Relaxed surfaces of SrNa2Bi3ReO13 (P-3)

Miller indices refer to the conventional cell with roughly a = 5.6 Å, c = 23.6 Å. A slab's termination, or an adsorbate's site, needn't be the most stable one. Unless it was free, the lattice is the bulk crystal's, which may come from another functional.

A (0001) slab (6 Bi, 4 Na, 26 O, 2 Re and 2 Sr atoms), relaxed in r2SCAN+rVV10:
40
Lattice="5.6299 0 0 -2.8149 4.8756 0 0 0 38.4783" pbc="T T F"
O 2.815 1.625 7.883
Re 2.815 1.625 9.578
O 1.871 0.279 10.152
O 4.453 1.481 10.152
O 2.121 3.116 10.152
Na 0 3.25 10.985
Na 0 0 11.687
O 1.022 1.874 12.833
O -1.703 3.053 12.833
O 0.681 4.823 12.833
Bi 2.815 1.625 13.93
Bi 0 3.25 14.109
O 2.089 0.039 15.169
O 4.552 1.79 15.169
O 1.804 3.047 15.169
Sr 0 0 16.629
O 1.042 1.816 18.087
O -1.763 3.065 18.087
O 0.721 4.87 18.087
Bi 2.815 1.625 19.229
Bi 0 3.25 19.25
O 2.094 0.006 20.391
O 4.578 1.81 20.391
O 1.773 3.06 20.391
Sr 0 0 21.85
O 1.011 1.829 23.31
O -1.737 3.085 23.31
O 0.726 4.837 23.31
Bi 2.815 1.625 24.369
Bi 0 3.25 24.549
O 2.134 0.052 25.645
O 4.518 1.822 25.645
O 1.793 3.001 25.645
Na 0 0 26.791
Na 2.815 1.625 27.493
O 0.694 1.76 28.327
O -1.638 3.395 28.327
O 0.944 4.597 28.327
Re 0 3.25 28.901
O 0 3.25 30.595

A (0001) slab (12 Bi, 8 Na, 52 O, 4 Re and 4 Sr atoms), relaxed in r2SCAN+rVV10 with the first 42 atoms held:
80
Lattice="5.6299 0 0 -2.8149 4.8756 0 0 0 61.0971" pbc="T T F"
Bi 2.815 1.625 19.231
Bi 0 3.25 19.247
O 2.088 0.005 20.416
O 4.582 1.806 20.416
O 1.775 3.065 20.416
Sr 0 0 21.887
O 1.006 1.812 23.373
O -1.749 3.099 23.373
O 0.743 4.841 23.373
Bi 2.815 1.625 24.468
Bi 0 3.25 24.621
O 2.152 0.048 25.757
O 4.512 1.84 25.757
O 1.781 2.987 25.757
Na 0 0 26.789
Na 2.815 1.625 27.791
O 0.535 1.707 28.445
O -1.604 3.559 28.445
O 1.07 4.486 28.445
Re 0 3.25 29.046
O 2.815 1.625 30.319
O 0 3.25 30.778
Re 2.815 1.625 32.051
O 1.745 0.39 32.652
O 4.419 1.317 32.652
O 2.28 3.169 32.652
Na 0 3.25 33.306
Na 0 0 34.308
O 1.034 1.888 35.34
O -1.697 3.036 35.34
O 0.662 4.827 35.34
Bi 2.815 1.625 36.476
Bi 0 3.25 36.629
O 2.072 0.035 37.724
O 4.564 1.777 37.724
O 1.809 3.064 37.724
Sr 0 0 39.21
O 1.04 1.811 40.681
O -1.767 3.069 40.681
O 0.727 4.871 40.681
Bi 2.815 1.625 41.85
Bi 0 3.25 41.866
O 2.815 1.625 7.881
Re 2.815 1.625 9.576
O 1.872 0.278 10.15
O 4.453 1.482 10.15
O 2.12 3.115 10.15
Na 0 3.25 10.987
Na 0 0 11.686
O 1.022 1.874 12.834
O -1.703 3.054 12.834
O 0.681 4.824 12.834
Bi 2.815 1.625 13.93
Bi 0 3.25 14.109
O 2.089 0.039 15.169
O 4.552 1.79 15.169
O 1.804 3.047 15.169
Sr 0 0 16.634
O 1.046 1.82 18.088
O -1.761 3.06 18.088
O 0.716 4.871 18.088
O 2.099 0.005 43.009
O 4.576 1.816 43.009
O 1.769 3.055 43.009
Sr 0 0 44.464
O 1.011 1.828 45.928
O -1.737 3.086 45.928
O 0.726 4.837 45.928
Bi 2.815 1.625 46.988
Bi 0 3.25 47.167
O 2.134 0.052 48.263
O 4.518 1.822 48.263
O 1.793 3.001 48.263
Na 0 0 49.411
Na 2.815 1.625 50.11
O 0.695 1.761 50.947
O -1.638 3.393 50.947
O 0.943 4.597 50.947
Re 0 3.25 51.521
O 0 3.25 53.216
